Relaxed point defects in Ni4Ge3Si (P21/m)

Each is one defect in a periodic cell, named by the atoms that it adds and removes. Nearby atoms may have rearranged, and its site needn't be the most stable one. Unless it was free, the lattice is the bulk crystal's, which may come from another functional.

One interstitial He atom (Ge24HeNi32Si8), relaxed in r2SCAN with the lattice free:
65
Lattice="0 -13.7357 0 -5.2432 0 -11.5642 10.5072 6.8678 11.5592" pbc="T T T"
Ni -2.619 -11.101 -7.635
Ni -2.613 -7.726 -7.608
Ni -2.619 -4.351 -7.635
Ni -2.649 -0.858 -7.592
Ge -1.625 -11.173 -5.297
Ge -1.539 -7.726 -5.282
Ge -1.625 -4.279 -5.297
Ge -1.561 -0.858 -5.281
Ni -0.03 -9.52 -4.599
Ni -0.03 -5.933 -4.599
Ni -0.006 -2.586 -4.636
Ni -0.006 0.869 -4.636
Ge 1.012 -0.858 -3.367
Ge 1.026 -4.278 -3.341
Ge 1.026 2.561 -3.341
Ge 0.931 -7.726 -3.213
Si -0.969 -12.88 -2.396
Si -0.987 -9.454 -2.372
Si -0.987 -5.998 -2.372
Si -0.969 -2.573 -2.396
Ni 2.749 -7.726 -1.792
Ni 2.736 -4.303 -1.793
Ni 2.724 -0.858 -1.8
Ni 2.736 2.586 -1.793
Ni -0.001 -11.165 -1.135
Ni -0.032 -7.726 -1.08
Ni -0.001 -4.288 -1.135
Ni 0.007 -0.858 -1.149
Ge 1.638 -9.439 -0.508
Ge 1.638 -6.013 -0.508
Ge 1.643 -2.58 -0.521
Ge 1.643 0.863 -0.521
Ge 3.639 -7.726 0.513
Ge 3.627 -4.297 0.517
Ge 3.589 -0.858 0.539
Ge 3.627 2.58 0.517
Ni 5.272 -6.002 1.131
Ni 5.258 -2.561 1.138
Ni 5.258 0.844 1.138
Ni 5.272 4.285 1.131
Ni 2.539 -9.432 1.798
Ni 2.539 -6.021 1.798
Ni 2.525 -2.595 1.802
Ni 2.525 0.878 1.802
Si 6.233 -4.269 2.382
Si 6.246 -0.858 2.394
Si 6.233 2.552 2.382
Si 6.253 6.009 2.368
Ge 4.279 -9.459 3.337
Ge 4.279 -5.993 3.337
Ge 4.238 -2.554 3.35
Ge 4.238 0.837 3.35
Ni 5.274 -7.726 4.53
Ni 5.276 -4.234 4.615
Ni 5.302 -0.858 4.624
Ni 5.276 2.517 4.615
Ge 6.872 -5.889 5.216
Ge 6.872 4.172 5.216
Ge 6.91 -2.551 5.3
Ge 6.91 0.834 5.3
He 6.645 -7.726 6.295
Ni 7.901 -6.006 7.61
Ni 7.906 -2.566 7.595
Ni 7.906 0.849 7.595
Ni 7.901 4.289 7.61
